Relaxed crystal structures

CdGa2Se4 (I-4), relaxed in HSE06:
{"group": "I-4", "cell": {"a": 5.831, "c": 10.852}, "sites": [["Cd", "2a", 0, 0, 0], ["Ga", "2b", 0, 0, 0.5], ["Ga", "2c", 0, 0.5, 0.25], ["Se", "8g", 0.2705, 0.2646, 0.1369]]}

LiGaSe2 (I-42d), relaxed in HSE06:
{"group": "I-42d", "cell": {"a": 5.873, "c": 10.859}, "sites": [["Li", "4a", 0, 0, 0], ["Ga", "4b", 0, 0, 0.5], ["Se", "8d", 0.2687, 0.25, 0.125]]}

MgGa2Se4 (I-4), relaxed in HSE06:
{"group": "I-4", "cell": {"a": 5.778, "c": 10.84}, "sites": [["Mg", "2a", 0, 0, 0], ["Ga", "2b", 0, 0, 0.5], ["Ga", "2c", 0, 0.5, 0.25], ["Se", "8g", 0.2653, 0.2597, 0.1338]]}

Li2GaAlSe4 (I-4), relaxed in HSE06:
{"group": "I-4", "cell": {"a": 5.883, "c": 10.842}, "sites": [["Li", "2a", 0, 0, 0], ["Li", "2c", 0, 0.5, 0.25], ["Ga", "2b", 0, 0, 0.5], ["Al", "2d", 0, 0.5, 0.75], ["Se", "8g", 0.2726, 0.2489, 0.1263]]}

LiBe2GaSe4 (I-4), relaxed in HSE06:
{"group": "I-4", "cell": {"a": 5.422, "c": 10.703}, "sites": [["Li", "2a", 0, 0, 0], ["Ga", "2c", 0, 0.5, 0.25], ["Be", "2b", 0, 0, 0.5], ["Be", "2d", 0, 0.5, 0.75], ["Se", "8g", 0.28, 0.2526, 0.1247]]}

Li5GaSe4 (I-42m), relaxed in HSE06:
{"group": "I-42m", "cell": {"a": 5.854, "c": 11.813}, "sites": [["Ga", "2a", 0, 0, 0], ["Li", "2b", 0, 0, 0.5], ["Li", "4d", 0, 0.5, 0.25], ["Li", "4e", 0, 0, 0.2578], ["Se", "8i", 0.2341, 0.2341, 0.1249]]}

LiMg2GaSe4 (I-4), relaxed in HSE06:
{"group": "I-4", "cell": {"a": 5.821, "c": 11.712}, "sites": [["Li", "2a", 0, 0, 0], ["Ga", "2c", 0, 0.5, 0.25], ["Mg", "2b", 0, 0, 0.5], ["Mg", "2d", 0, 0.5, 0.75], ["Se", "8g", 0.2342, 0.2591, 0.1277]]}

TlGaSe2 (I4/mcm), relaxed in HSE06:
{"group": "I4/mcm", "cell": {"a": 8.165, "c": 6.476}, "sites": [["Tl", "4a", 0, 0, 0.25], ["Ga", "4b", 0, 0.5, 0.25], ["Se", "8h", 0.1581, 0.6581, 0]]}

Li2GaBSe4 (I-4), relaxed in HSE06:
{"group": "I-4", "cell": {"a": 5.778, "c": 9.911}, "sites": [["Li", "2a", 0, 0, 0], ["Li", "2c", 0, 0.5, 0.25], ["Ga", "2b", 0, 0, 0.5], ["B", "2d", 0, 0.5, 0.75], ["Se", "8g", 0.2952, 0.2179, 0.1356]]}

CaGaAlSe4 (I-4), relaxed in HSE06:
{"group": "I-4", "cell": {"a": 6.586, "c": 8.758}, "sites": [["Ca", "2a", 0, 0, 0], ["Ga", "2b", 0, 0, 0.5], ["Al", "2c", 0, 0.5, 0.25], ["Se", "8g", 0.2707, 0.2982, 0.1508]]}

BaGaAlSe4 (I-4), relaxed in HSE06:
{"group": "I-4", "cell": {"a": 7.026, "c": 8.568}, "sites": [["Ba", "2a", 0, 0, 0], ["Ga", "2b", 0, 0, 0.5], ["Al", "2c", 0, 0.5, 0.25], ["Se", "8g", 0.2732, 0.3275, 0.1571]]}
